Relaxed crystal structures

Sb2TeS5 (Cmcm), relaxed in r2SCAN+D4:
{"group": "Cmcm", "cell": {"a": 5.373, "b": 14.442, "c": 12.386}, "sites": [["Sb", "8f", 0, 0.1676, 0.0643], ["Te", "4c", 0, 0.8306, 0.25], ["S", "4c", 0, 0.288, 0.25], ["S", "8f", 0, 0.0595, 0.6093], ["S", "8f", 0, 0.3076, 0.5485]]}

Sb2Te3 (P-3m1), relaxed in r2SCAN+D4:
{"group": "P-3m1", "cell": {"a": 4.273, "c": 10.633}, "sites": [["Te", "1a", 0, 0, 0], ["Sb", "2d", "1/3", "2/3", 0.1868], ["Te", "2d", "1/3", "2/3", 0.6533]]}

Sb4Te3Se3 (Cm), relaxed in r2SCAN+D4:
{"group": "Cm", "cell": {"a": 20.396, "b": 4.163, "c": 7.202, "beta": 96.94}, "sites": [["Sb", "2a", 0, 0, 0], ["Sb", "2a", 0.1791, 0, 0.3882], ["Sb", "2a", 0.4969, 0, 0.5], ["Sb", "2a", 0.6759, 0, 0.899], ["Te", "2a", 0.4126, 0, 0.8071], ["Te", "2a", 0.7635, 0, 0.5891], ["Te", "2a", 0.9118, 0, 0.3018], ["Se", "2a", 0.0889, 0, 0.6994], ["Se", "2a", 0.2509, 0, 0.0877], ["Se", "2a", 0.5878, 0, 0.1965]]}

Sb2Te2S (R-3m), relaxed in r2SCAN+D4:
{"group": "R-3m", "cell": {"a": 4.158, "c": 30.264}, "sites": [["Sb", "6c", 0, 0, 0.3884], ["Te", "6c", 0, 0, 0.2208], ["S", "3a", 0, 0, 0]]}

Bi3SbTe6 (R3m), relaxed in r2SCAN+D4:
{"group": "R3m", "cell": {"a": 4.372, "c": 63.153}, "sites": [["Te", "3a", 0, 0, 0], ["Bi", "3a", 0, 0, 0.6993], ["Te", "3a", 0, 0, 0.3932], ["Te", "3a", 0, 0, 0.1085], ["Bi", "3a", 0, 0, 0.8026], ["Te", "3a", 0, 0, 0.5018], ["Sb", "3a", 0, 0, 0.1993], ["Te", "3a", 0, 0, 0.8921], ["Te", "3a", 0, 0, 0.6068], ["Bi", "3a", 0, 0, 0.3008]]}

Bi3SbTe6 (Cm), relaxed in r2SCAN+D4:
{"group": "Cm", "cell": {"a": 21.211, "b": 4.371, "c": 7.578, "beta": 96.82}, "sites": [["Te", "2a", 0, 0, 0], ["Te", "2a", 0.5012, 0, 0.5056], ["Sb", "2a", 0.0975, 0, 0.699], ["Bi", "2a", 0.5942, 0, 0.2017], ["Te", "2a", 0.176, 0, 0.4021], ["Te", "2a", 0.6753, 0, 0.8862], ["Bi", "2a", 0.905, 0, 0.3036], ["Bi", "2a", 0.401, 0, 0.8036], ["Te", "2a", 0.821, 0, 0.6077], ["Te", "2a", 0.3212, 0, 0.1117]]}
